Relaxed structures: Cmcm CrB(010) on I4/mmm Sr3Ti2O7(001)

9 cells of CrB(010) on 5 of Sr3Ti2O7(001), with [100] along [2-10]; the film is strained by +0.2% and +0.0% in the plane and +0.1% along its normal. The learned potential PET-MAD placed the film on the substrate, for up to three pairs of terminations. DFT then relaxed up to 6 Å on each side of the interface, with the rest of the substrate held and the rest of the film rigid, and the same atoms of each slab alone.

The interface (54 B, 54 Cr, 70 O, 30 Sr and 20 Ti atoms), relaxed in r2SCAN+rVV10:
228
Lattice="3.896 7.7921 0 -7.7921 3.896 0 0 0 43.2" pbc="T T F"
O -3.9 3.893 6.595
O -0.004 3.893 6.595
O -3.9 7.789 6.595
O -0.004 7.789 6.595
O 3.892 7.789 6.595
Sr -1.94 1.952 6.795
Sr -5.836 5.848 6.795
Sr -1.94 5.848 6.795
Sr 1.956 5.848 6.795
Sr -1.94 9.744 6.795
O -0.001 1.946 8.544
Ti -7.787 3.898 8.504
O -5.845 3.894 8.544
Ti -3.891 3.898 8.504
O -1.949 3.894 8.544
Ti 0.005 3.898 8.504
O 1.947 3.894 8.544
O -3.897 5.842 8.544
O -0.001 5.842 8.544
Ti -3.891 7.794 8.504
O -1.949 7.79 8.544
Ti 0.005 7.794 8.504
O 1.947 7.79 8.544
O -3.897 9.738 8.544
O -0.001 9.738 8.544
Sr -1.943 1.949 10.526
O -3.898 3.894 10.512
O -0.002 3.894 10.512
Sr -5.839 5.845 10.526
Sr -1.943 5.845 10.526
Sr 1.953 5.845 10.526
O -3.898 7.79 10.512
O -0.002 7.79 10.512
O 3.894 7.79 10.512
Sr -1.943 9.741 10.526
Ti 0 0 12.481
O -3.896 1.948 12.452
O 0 1.948 12.452
O -5.844 3.896 12.452
Ti -3.896 3.896 12.481
O -1.948 3.896 12.452
Ti 0 3.896 12.481
O 1.948 3.896 12.452
O -3.896 5.844 12.452
O 0 5.844 12.452
Ti -3.896 7.792 12.481
O -1.948 7.792 12.452
Ti 0 7.792 12.481
O 1.948 7.792 12.452
O -3.896 9.74 12.452
Sr -1.948 1.948 14.249
Sr -5.844 5.844 14.249
Sr -1.948 5.844 14.249
Sr 1.948 5.844 14.249
Sr -1.948 9.74 14.249
O 0 0 14.438
O -3.896 3.896 14.438
O 0 3.896 14.438
O -3.896 7.792 14.438
O 0 7.792 14.438
O -1.948 1.948 16.724
O -5.844 5.844 16.724
O -1.948 5.844 16.724
O 1.948 5.844 16.724
O -1.948 9.74 16.724
Sr 0 0 16.913
Sr -3.896 3.896 16.913
Sr 0 3.896 16.913
Sr -3.896 7.792 16.913
Sr 0 7.792 16.913
O -3.896 1.948 18.71
Ti -1.948 1.948 18.681
O 0 1.948 18.71
O -5.844 3.896 18.71
O -1.948 3.896 18.71
O 1.948 3.896 18.71
Ti -5.844 5.844 18.681
O -3.896 5.844 18.71
Ti -1.948 5.844 18.681
O 0 5.844 18.71
Ti 1.948 5.844 18.681
O -1.948 7.792 18.71
O 1.948 7.792 18.71
O -3.896 9.74 18.71
Ti -1.948 9.74 18.681
Sr -7.741 3.934 20.638
Sr -0.012 7.824 20.639
O -1.929 9.728 20.645
O -1.963 1.904 20.66
Sr -0.03 3.843 20.651
Sr -3.884 3.89 20.653
O -1.932 5.849 20.673
O -5.813 5.857 20.665
O 1.936 5.867 20.688
Sr -3.86 7.738 20.652
O -0.015 1.925 22.507
O -1.947 3.915 22.541
Ti 1.975 5.821 22.517
O -1.901 7.77 22.547
O -5.799 3.872 22.574
O -3.882 9.732 22.553
Ti -1.905 9.725 22.611
O 0.024 9.723 22.589
Ti -1.926 1.944 22.686
Ti -5.847 5.818 22.706
O -3.878 5.844 22.723
Ti -1.929 5.824 22.664
O 0.064 5.818 22.683
O -5.813 7.801 22.669
O 1.948 7.753 22.779
Sr -3.848 3.84 24.342
Sr -0.09 7.774 24.349
Sr -3.806 7.877 24.327
Sr -3.83 11.593 24.296
Sr 0.028 3.839 24.351
O -1.947 2.23 24.593
O -6.148 5.698 24.567
O -1.791 5.898 24.647
O -1.901 9.631 24.586
O 2.408 5.647 25.051
Cr -1.878 2.82 26.745
Cr -1.881 9.428 26.703
Cr 2.032 4.344 26.792
Cr -6.967 5.526 26.784
Cr -0.673 5.55 26.842
Cr 3.183 6.698 26.844
Cr -4.529 4.259 26.944
Cr -3.094 6.724 26.877
Cr 0.765 8.086 26.958
B 0.076 3.575 27.23
B -1.167 0.943 27.275
B -3.837 2.265 27.285
B -6.486 3.519 27.251
B -2.551 4.764 27.324
B -5.08 6.253 27.306
B -1.208 7.513 27.305
B -3.79 8.716 27.328
B 1.28 6.137 27.426
B 0.076 0.302 28.314
B -5.15 2.885 28.331
B 1.379 2.936 28.309
B -1.233 4.165 28.309
B -2.506 8.114 28.34
B -2.502 1.631 28.353
B -3.822 5.511 28.395
B 2.654 5.488 28.399
B 0.033 6.803 28.412
Cr -0.557 2.256 28.989
Cr -3.173 3.534 29.019
Cr 0.691 4.823 29.021
Cr -5.79 4.861 29.006
Cr -1.881 6.14 29.023
Cr -4.473 7.46 29.024
Cr 2.029 7.466 29.034
Cr -0.587 8.771 29.017
Cr -3.174 10.05 29.001
Cr 0.072 0.309 30.613
Cr -2.522 1.607 30.618
Cr -5.131 2.908 30.616
Cr 1.366 2.9 30.613
Cr -1.229 4.201 30.614
Cr -3.83 5.501 30.625
Cr 2.666 5.502 30.624
Cr 0.066 6.803 30.635
Cr -2.523 8.097 30.622
B -0.58 2.255 31.254
B -3.177 3.554 31.254
B -5.775 4.852 31.254
B 0.719 4.852 31.254
B -1.879 6.151 31.254
B -4.476 7.45 31.254
B 2.017 7.45 31.254
B -0.58 8.748 31.254
B -3.177 10.047 31.254
B 0.719 1.606 32.272
B -1.879 2.904 32.272
B -4.476 4.203 32.272
B 2.017 4.203 32.272
B -0.58 5.502 32.272
B -3.177 6.8 32.272
B 3.316 6.8 32.272
B 0.719 8.099 32.272
B -1.879 9.398 32.272
Cr -1.229 0.957 32.894
Cr -3.826 2.256 32.894
Cr -6.423 3.554 32.894
Cr 0.07 3.554 32.894
Cr -2.528 4.853 32.894
Cr -5.125 6.152 32.894
Cr 1.369 6.152 32.894
Cr -1.229 7.45 32.894
Cr -3.826 8.749 32.894
Cr 0.72 1.607 34.498
Cr -1.877 2.905 34.498
Cr -4.475 4.204 34.498
Cr 2.019 4.204 34.498
Cr -0.579 5.503 34.498
Cr -3.176 6.801 34.498
Cr 3.317 6.801 34.498
Cr 0.72 8.1 34.498
Cr -1.877 9.399 34.498
B -1.229 0.956 35.143
B -3.827 2.254 35.143
B -6.424 3.553 35.143
B 0.069 3.553 35.143
B -2.528 4.852 35.143
B -5.125 6.15 35.143
B 1.368 6.15 35.143
B -1.229 7.449 35.143
B -3.827 8.748 35.143
B 0.069 0.306 36.227
B -2.528 1.604 36.227
B -5.126 2.903 36.227
B 1.368 2.903 36.227
B -1.23 4.202 36.227
B -3.827 5.5 36.227
B 2.666 5.5 36.227
B 0.069 6.799 36.227
B -2.528 8.098 36.227
Cr -0.581 2.254 36.657
Cr -3.178 3.553 36.657
Cr -5.776 4.851 36.657
Cr 0.718 4.851 36.657
Cr -1.88 6.15 36.657
Cr -4.477 7.449 36.657
Cr 2.016 7.449 36.657
Cr -0.581 8.747 36.657
Cr -3.179 10.046 36.657

The strained slab of Cmcm CrB(010) alone (54 B and 54 Cr atoms), relaxed in r2SCAN+rVV10:
108
Lattice="3.896 7.7921 0 -7.7921 3.896 0 0 0 23.04" pbc="T T F"
Cr -1.809 2.856 6.619
Cr -4.406 4.154 6.619
Cr -7.004 5.453 6.619
Cr -0.51 5.453 6.619
Cr -3.107 6.752 6.619
Cr -5.705 8.05 6.619
Cr 0.788 8.05 6.619
Cr -1.809 9.349 6.619
Cr -4.406 10.648 6.619
B -1.16 0.908 7.035
B -3.757 2.206 7.035
B -6.354 3.505 7.035
B 0.139 3.505 7.035
B -2.458 4.804 7.035
B -5.056 6.102 7.034
B 1.438 6.102 7.035
B -1.159 7.401 7.035
B -3.757 8.7 7.035
B -2.458 1.557 8.107
B -5.055 2.856 8.107
B -7.653 4.154 8.107
B -1.159 4.154 8.107
B -3.757 5.453 8.107
B -6.354 6.752 8.107
B 0.139 6.752 8.107
B -2.458 8.05 8.107
B -5.056 9.349 8.107
Cr -0.51 2.206 8.778
Cr -3.107 3.505 8.778
Cr -5.705 4.804 8.778
Cr 0.789 4.804 8.778
Cr -1.809 6.102 8.778
Cr -4.406 7.401 8.778
Cr 2.087 7.401 8.778
Cr -0.51 8.7 8.778
Cr -3.107 9.998 8.778
Cr -2.458 1.557 10.378
Cr -5.056 2.856 10.377
Cr -7.653 4.154 10.378
Cr -1.16 4.154 10.378
Cr -3.757 5.453 10.378
Cr -6.354 6.752 10.377
Cr 0.139 6.752 10.378
Cr -2.458 8.05 10.378
Cr -5.056 9.349 10.378
B -0.51 2.206 11.013
B -3.107 3.505 11.013
B -5.705 4.804 11.013
B 0.788 4.804 11.013
B -1.809 6.102 11.013
B -4.406 7.401 11.013
B 2.087 7.401 11.013
B -0.51 8.7 11.013
B -3.107 9.998 11.013
B -1.809 2.856 12.031
B -4.406 4.154 12.031
B -7.004 5.453 12.031
B -0.51 5.453 12.031
B -3.107 6.752 12.031
B -5.705 8.05 12.031
B 0.788 8.05 12.031
B -1.809 9.349 12.031
B -4.406 10.648 12.031
Cr -1.159 0.908 12.652
Cr -3.756 2.207 12.652
Cr -6.354 3.506 12.652
Cr 0.14 3.506 12.652
Cr -2.458 4.804 12.652
Cr -5.055 6.103 12.652
Cr 1.438 6.103 12.652
Cr -1.159 7.402 12.652
Cr -3.756 8.7 12.652
Cr -1.808 2.857 14.256
Cr -4.405 4.155 14.256
Cr -7.002 5.454 14.256
Cr -0.509 5.454 14.256
Cr -3.106 6.753 14.256
Cr -5.704 8.051 14.256
Cr 0.79 8.051 14.256
Cr -1.808 9.35 14.256
Cr -4.405 10.649 14.256
B -1.159 0.907 14.901
B -3.757 2.206 14.901
B -6.354 3.504 14.901
B 0.139 3.504 14.901
B -2.458 4.803 14.901
B -5.055 6.102 14.901
B 1.438 6.102 14.901
B -1.159 7.4 14.901
B -3.757 8.699 14.901
B -2.459 1.556 15.986
B -5.056 2.854 15.986
B -7.653 4.153 15.986
B -1.16 4.153 15.986
B -3.757 5.452 15.986
B -6.355 6.75 15.986
B 0.139 6.75 15.986
B -2.459 8.049 15.986
B -5.056 9.348 15.986
Cr -0.511 2.205 16.416
Cr -3.109 3.504 16.416
Cr -5.706 4.803 16.416
Cr 0.787 4.803 16.416
Cr -1.81 6.101 16.416
Cr -4.407 7.4 16.416
Cr 2.086 7.4 16.416
Cr -0.511 8.699 16.416
Cr -3.109 9.997 16.416

The interface (54 B, 54 Cr, 70 O, 30 Sr and 20 Ti atoms), relaxed in r2SCAN+rVV10:
228
Lattice="3.896 7.7921 0 -7.7921 3.896 0 0 0 44.8" pbc="T T F"
O -3.9 3.893 6.893
O -0.004 3.893 6.893
O -3.9 7.789 6.893
O -0.004 7.789 6.893
O 3.892 7.789 6.893
Sr -1.94 1.952 7.093
Sr -5.836 5.848 7.093
Sr -1.94 5.848 7.093
Sr 1.956 5.848 7.093
Sr -1.94 9.744 7.093
O -0.001 1.946 8.841
Ti -7.787 3.898 8.802
O -5.845 3.894 8.841
Ti -3.891 3.898 8.802
O -1.949 3.894 8.841
Ti 0.005 3.898 8.802
O 1.947 3.894 8.841
O -3.897 5.842 8.841
O -0.001 5.842 8.841
Ti -3.891 7.794 8.802
O -1.949 7.79 8.841
Ti 0.005 7.794 8.802
O 1.947 7.79 8.841
O -3.897 9.738 8.841
O -0.001 9.738 8.841
Sr -1.943 1.949 10.824
O -3.898 3.894 10.809
O -0.002 3.894 10.809
Sr -5.839 5.845 10.824
Sr -1.943 5.845 10.824
Sr 1.953 5.845 10.824
O -3.898 7.79 10.809
O -0.002 7.79 10.809
O 3.894 7.79 10.809
Sr -1.943 9.741 10.824
O -3.896 1.948 12.749
O 0 1.948 12.749
O -5.844 3.896 12.749
O -1.948 3.896 12.749
O 1.948 3.896 12.749
O -3.896 5.844 12.749
O 0 5.844 12.749
O -1.948 7.792 12.749
O 1.948 7.792 12.749
O -3.896 9.74 12.749
Ti 0 0 12.778
Ti -3.896 3.896 12.778
Ti 0 3.896 12.778
Ti -3.896 7.792 12.778
Ti 0 7.792 12.778
Sr -1.948 1.948 14.547
Sr -5.844 5.844 14.547
Sr -1.948 5.844 14.547
Sr 1.948 5.844 14.547
Sr -1.948 9.74 14.547
O 0 0 14.735
O -3.896 3.896 14.735
O 0 3.896 14.735
O -3.896 7.792 14.735
O 0 7.792 14.735
O -1.948 1.948 17.022
O -5.844 5.844 17.022
O -1.948 5.844 17.022
O 1.948 5.844 17.022
O -1.948 9.74 17.022
Sr 0 0 17.21
Sr -3.896 3.896 17.21
Sr 0 3.896 17.21
Sr -3.896 7.792 17.21
Sr 0 7.792 17.21
O -3.896 1.948 19.008
Ti -1.948 1.948 18.979
O 0 1.948 19.008
O -5.844 3.896 19.008
O -1.948 3.896 19.008
O 1.948 3.896 19.008
Ti -5.844 5.844 18.979
O -3.896 5.844 19.008
Ti -1.948 5.844 18.979
O 0 5.844 19.008
Ti 1.948 5.844 18.979
O -1.948 7.792 19.008
O 1.948 7.792 19.008
O -3.896 9.74 19.008
Ti -1.948 9.74 18.979
O -2.013 1.925 20.944
O -5.821 5.776 20.945
O -1.972 5.905 20.942
O 2.014 5.867 20.943
Sr -0.055 0.054 20.959
Sr -3.841 3.949 20.959
Sr 0.001 3.893 20.977
Sr -3.95 7.736 20.961
Sr 0.055 7.736 20.961
O -1.947 9.749 21
O -0.005 1.931 22.844
O -1.962 3.9 22.843
O 0.006 5.855 22.841
O -5.83 7.785 22.844
Ti -1.947 9.738 22.798
O -3.897 5.84 22.942
O 1.948 7.792 22.941
Ti -1.947 1.954 22.986
Ti -5.851 5.843 22.989
Ti -1.939 5.84 22.981
Ti 1.948 5.834 22.986
O -5.837 3.842 23.095
O -1.955 7.838 23.062
O -3.845 9.745 23.08
O -0.05 9.731 23.082
Sr -0.036 0.069 24.79
O -1.867 2.021 24.829
Sr -3.822 3.927 24.799
Sr 0.002 3.895 24.761
O -1.88 5.77 24.824
O 1.869 5.782 24.826
O -5.915 5.926 24.83
Sr 0.023 7.719 24.791
Sr -3.955 7.759 24.793
O -1.947 9.663 25.532
Cr -1.946 9.666 27.233
B -1.298 1.203 27.702
B -3.875 2.517 27.679
B -6.488 3.837 27.678
B 0.004 3.816 27.72
B -2.609 5.116 27.701
B -5.177 6.411 27.698
B 1.301 6.426 27.7
B -1.299 7.695 27.683
B -3.912 9.01 27.683
Cr 0.656 1.872 28.133
Cr -1.942 3.166 28.13
Cr -4.544 4.449 28.148
Cr 1.948 4.464 28.139
Cr -0.65 5.76 28.134
Cr -3.242 7.079 28.146
Cr 3.264 7.06 28.143
Cr 0.635 8.363 28.146
Cr -1.294 1.221 29.82
Cr -3.898 2.518 29.814
Cr -6.488 3.811 29.812
Cr 0.003 3.815 29.813
Cr -2.585 5.106 29.822
Cr -5.202 6.42 29.823
Cr 1.299 6.408 29.821
Cr -1.3 7.713 29.815
Cr -3.89 9.006 29.815
B 0.653 1.855 30.409
B -1.956 3.159 30.41
B -4.543 4.464 30.401
B 1.96 4.471 30.412
B -0.648 5.774 30.41
B -3.244 7.061 30.402
B 3.253 7.06 30.402
B 0.648 8.361 30.403
B -1.945 9.658 30.438
B -0.647 2.514 31.436
B -3.249 3.811 31.433
B -5.841 5.107 31.432
B 0.652 5.115 31.437
B -1.947 6.417 31.433
B -4.537 7.713 31.434
B 1.951 7.711 31.431
B -0.647 9.011 31.429
B -3.244 10.307 31.429
Cr 0.002 0.567 32.065
Cr -2.595 1.865 32.066
Cr -5.192 3.168 32.064
Cr 1.298 3.166 32.06
Cr -1.293 4.462 32.06
Cr -3.894 5.762 32.066
Cr 2.6 5.764 32.067
Cr 0.004 7.062 32.065
Cr -2.595 8.357 32.065
Cr -0.647 2.515 33.691
Cr -3.244 3.814 33.691
Cr -5.841 5.113 33.691
Cr 0.652 5.113 33.691
Cr -1.945 6.412 33.691
Cr -4.543 7.71 33.691
Cr 1.951 7.71 33.691
Cr -0.647 9.009 33.691
Cr -3.244 10.307 33.691
B 0.002 0.567 34.307
B -2.595 1.866 34.307
B -5.192 3.164 34.307
B 1.301 3.164 34.307
B -1.296 4.463 34.307
B -3.894 5.762 34.307
B 2.6 5.762 34.307
B 0.002 7.06 34.307
B -2.595 8.359 34.307
B -1.296 1.216 35.365
B -3.894 2.515 35.365
B -6.491 3.813 35.365
B 0.002 3.813 35.365
B -2.595 5.112 35.365
B -5.193 6.41 35.365
B 1.301 6.41 35.365
B -1.297 7.709 35.365
B -3.894 9.008 35.365
Cr 0.651 1.865 35.917
Cr -1.946 3.164 35.917
Cr -4.543 4.462 35.917
Cr 1.95 4.462 35.917
Cr -0.647 5.761 35.917
Cr -3.245 7.06 35.917
Cr 3.249 7.06 35.917
Cr 0.651 8.358 35.917
Cr -1.946 9.657 35.917
Cr -1.295 1.217 37.642
Cr -3.892 2.516 37.642
Cr -6.489 3.814 37.642
Cr 0.004 3.814 37.642
Cr -2.593 5.113 37.642
Cr -5.191 6.412 37.642
Cr 1.303 6.412 37.642
Cr -1.295 7.71 37.642
Cr -3.892 9.009 37.642
B 0.654 1.865 37.993
B -1.943 3.164 37.993
B -4.541 4.463 37.993
B 1.953 4.463 37.993
B -0.645 5.761 37.993
B -3.242 7.06 37.993
B 3.251 7.06 37.993
B 0.654 8.359 37.993
B -1.943 9.658 37.993

The strained slab of Cmcm CrB(010) alone (54 B and 54 Cr atoms), relaxed in r2SCAN+rVV10:
108
Lattice="3.896 7.7921 0 -7.7921 3.896 0 0 0 24" pbc="T T F"
B -1.293 1.193 6.817
B -3.891 2.491 6.817
B -6.488 3.79 6.817
B 0.005 3.79 6.817
B -2.592 5.089 6.817
B -5.189 6.387 6.817
B 1.304 6.387 6.817
B -1.293 7.686 6.817
B -3.891 8.985 6.817
Cr 0.655 1.842 7.249
Cr -1.942 3.141 7.249
Cr -4.54 4.439 7.249
Cr 1.954 4.439 7.249
Cr -0.643 5.738 7.249
Cr -3.241 7.037 7.249
Cr 3.252 7.037 7.249
Cr 0.655 8.335 7.249
Cr -1.942 9.634 7.249
Cr -1.293 1.192 8.93
Cr -3.891 2.491 8.93
Cr -6.488 3.79 8.93
Cr 0.005 3.79 8.93
Cr -2.592 5.088 8.93
Cr -5.189 6.387 8.93
Cr 1.304 6.387 8.93
Cr -1.293 7.686 8.93
Cr -3.891 8.985 8.93
B 0.655 1.842 9.53
B -1.943 3.141 9.53
B -4.54 4.439 9.53
B 1.953 4.439 9.53
B -0.644 5.738 9.53
B -3.241 7.037 9.53
B 3.252 7.037 9.53
B 0.655 8.335 9.53
B -1.943 9.634 9.53
B -0.644 2.491 10.553
B -3.241 3.79 10.553
B -5.839 5.089 10.553
B 0.655 5.089 10.553
B -1.943 6.387 10.553
B -4.54 7.686 10.553
B 1.953 7.686 10.553
B -0.644 8.985 10.553
B -3.241 10.283 10.553
Cr 0.005 0.543 11.178
Cr -2.592 1.842 11.178
Cr -5.189 3.14 11.178
Cr 1.304 3.14 11.178
Cr -1.293 4.439 11.178
Cr -3.891 5.738 11.178
Cr 2.603 5.738 11.178
Cr 0.005 7.037 11.178
Cr -2.592 8.335 11.178
Cr -0.644 2.491 12.809
Cr -3.241 3.79 12.809
Cr -5.839 5.089 12.809
Cr 0.655 5.089 12.809
Cr -1.943 6.387 12.809
Cr -4.54 7.686 12.809
Cr 1.953 7.686 12.809
Cr -0.644 8.985 12.809
Cr -3.241 10.284 12.809
B 0.005 0.543 13.425
B -2.592 1.842 13.425
B -5.189 3.14 13.425
B 1.304 3.14 13.425
B -1.293 4.439 13.425
B -3.891 5.738 13.425
B 2.603 5.738 13.425
B 0.005 7.036 13.425
B -2.592 8.335 13.425
B -1.294 1.192 14.484
B -3.891 2.49 14.484
B -6.488 3.789 14.484
B 0.005 3.789 14.484
B -2.592 5.088 14.484
B -5.19 6.386 14.484
B 1.304 6.386 14.484
B -1.294 7.685 14.484
B -3.891 8.984 14.484
Cr 0.654 1.841 15.035
Cr -1.943 3.14 15.035
Cr -4.54 4.438 15.035
Cr 1.953 4.438 15.035
Cr -0.644 5.737 15.035
Cr -3.242 7.036 15.035
Cr 3.252 7.036 15.035
Cr 0.654 8.334 15.035
Cr -1.943 9.633 15.035
Cr -1.292 1.193 16.76
Cr -3.889 2.492 16.76
Cr -6.486 3.79 16.76
Cr 0.007 3.79 16.76
Cr -2.59 5.089 16.76
Cr -5.188 6.388 16.76
Cr 1.306 6.388 16.76
Cr -1.292 7.686 16.76
Cr -3.889 8.985 16.76
B 0.657 1.841 17.111
B -1.94 3.14 17.111
B -4.538 4.439 17.111
B 1.956 4.439 17.111
B -0.642 5.737 17.111
B -3.239 7.036 17.111
B 3.254 7.036 17.111
B 0.657 8.335 17.111
B -1.941 9.633 17.111
